Relaxed structures: K0.5Na0.5TaO3/YScO3 on Ba0.5Pb0.5TiO3(001)

Each layer is strained to the substrate's lattice, and an alloy is one ordered cell. In a superlattice, the layers' middles were held while the interfaces relaxed.

Bulk YScO3, strained in its (001) plane, started from a⁻a⁻c⁺ tilts (YScO3), relaxed in r2SCAN:
{"group": "Pnma", "cell": {"a": 5.606, "b": 7.864, "c": 5.606}, "sites": [["O", "4c", 0.0566, 0.25, 0.1287], ["O", "8d", 0.193, 0.0664, 0.694], ["Sc", "4a", 0, 0, 0], ["Y", "4c", 0.0557, 0.75, 0.4854]]}

Bulk YScO3, strained in its (001) plane, started from a⁻a⁻c⁻ tilts (YScO3), relaxed in r2SCAN:
{"group": "Imma", "cell": {"a": 5.606, "b": 8.03, "c": 5.606}, "sites": [["O", "4e", 0, 0.25, 0.1368], ["O", "8g", 0.25, 0.0771, 0.75], ["Sc", "4a", 0, 0, 0], ["Y", "4e", 0, 0.25, 0.5334]]}

A superlattice of the two layers (5 K, 6 Na, 72 O, 13 Sc, 11 Ta and 13 Y atoms), relaxed in r2SCAN:
120
Lattice="5.606 0 0 0 5.606 0 0 0 47.3809" pbc="T T T"
Sc 2.901 2.827 0.015
Ta 5.543 5.575 0.027
O 3.933 0.966 0.052
O 4.71 3.799 0.209
O 0.158 0.091 1.954
O 2.571 2.788 2.035
K 2.788 5.559 2.052
Na 0.062 2.766 2.161
O 4.2 1.404 3.914
Ta 2.805 2.784 3.936
O 4.219 4.193 3.887
O 1.372 4.209 4.035
Ta 0.018 5.596 3.998
O 1.359 1.421 4.076
Na 0.015 2.795 5.981
O 2.835 2.815 5.965
K 2.806 5.602 5.96
O 5.556 5.6 5.955
Ta 0 0 7.936
O 1.389 1.414 7.936
O 4.216 1.413 7.936
Ta 2.803 2.803 7.936
O 1.39 4.193 7.936
O 4.217 4.192 7.936
O 0 0 9.92
K 2.803 0 9.92
Na 0 2.803 9.92
O 2.803 2.802 9.92
Ta 0 0 11.904
O 1.389 1.414 11.904
O 4.216 1.413 11.904
Ta 2.803 2.803 11.904
O 1.39 4.193 11.904
O 4.217 4.192 11.904
O 0 0 13.888
K 2.803 0 13.888
Na 0 2.803 13.888
O 2.803 2.804 13.888
O 1.383 1.412 15.8
O 1.379 4.187 15.823
O 4.214 1.421 15.935
Ta 2.788 2.798 15.874
O 4.209 4.189 15.942
Ta 0.012 5.605 15.878
Na 0.045 2.804 17.701
K 2.809 5.603 17.811
O 0.166 0.027 17.856
O 2.576 2.78 17.866
O 4.485 3.963 19.514
O 4.103 1.21 19.669
Ta 2.926 2.908 19.84
Ta 0.001 0.053 19.863
O 1.366 1.441 20.136
O 1.696 4.388 20.167
O 3.315 2.648 21.698
O 5.074 5.406 21.702
Na 0.064 2.992 21.839
Y 2.799 0.389 21.946
O 1.257 1.622 23.221
O 1.906 4.632 23.368
Sc 2.786 2.839 23.783
Sc 0.116 5.575 23.77
O 3.964 1.104 24.118
O 4.524 3.941 24.343
Y 2.941 5.312 25.639
O 0.748 0.324 25.73
Y 5.52 2.501 25.726
O 2.088 3.128 25.734
O 3.94 1.121 27.086
O 4.539 3.891 27.197
Sc 0.019 0.006 27.695
Sc 2.818 2.814 27.7
O 1.123 1.704 28.246
O 1.707 4.505 28.26
Y 2.711 0.311 29.686
O 3.535 2.479 29.674
Y 0.094 3.12 29.663
O 4.884 5.299 29.675
O 1.087 1.721 31.131
O 1.716 4.524 31.131
Sc 0 0 31.654
Sc 2.803 2.803 31.654
O 3.89 1.082 32.176
O 4.519 3.885 32.176
O 0.722 0.317 33.62
Y 5.524 2.491 33.62
O 2.081 3.12 33.62
Y 2.885 5.294 33.62
O 3.89 1.082 35.063
O 4.519 3.885 35.063
Sc 0 0 35.585
Sc 2.803 2.803 35.585
O 1.087 1.721 36.108
O 1.716 4.524 36.108
Y 2.721 0.312 37.551
O 3.525 2.486 37.551
Y 0.082 3.115 37.551
O 4.884 5.289 37.551
O 1.09 1.721 38.995
O 1.716 4.521 38.99
Sc 0.007 0 39.511
Sc 2.804 2.805 39.514
O 4.516 3.894 40.043
O 3.907 1.093 40.056
O 0.744 0.318 41.478
Y 5.522 2.485 41.47
O 2.079 3.117 41.475
Y 2.909 5.288 41.493
O 3.913 1.068 42.949
O 4.536 3.879 42.923
Sc 2.802 2.799 43.436
Sc 0.047 5.583 43.423
O 1.113 1.694 44.001
O 1.753 4.524 43.95
Y 2.744 0.321 45.412
O 3.485 2.538 45.38
O 4.988 5.288 45.412
Y 0.077 3.064 45.457
O 1.153 1.492 46.873
O 1.622 4.43 46.856
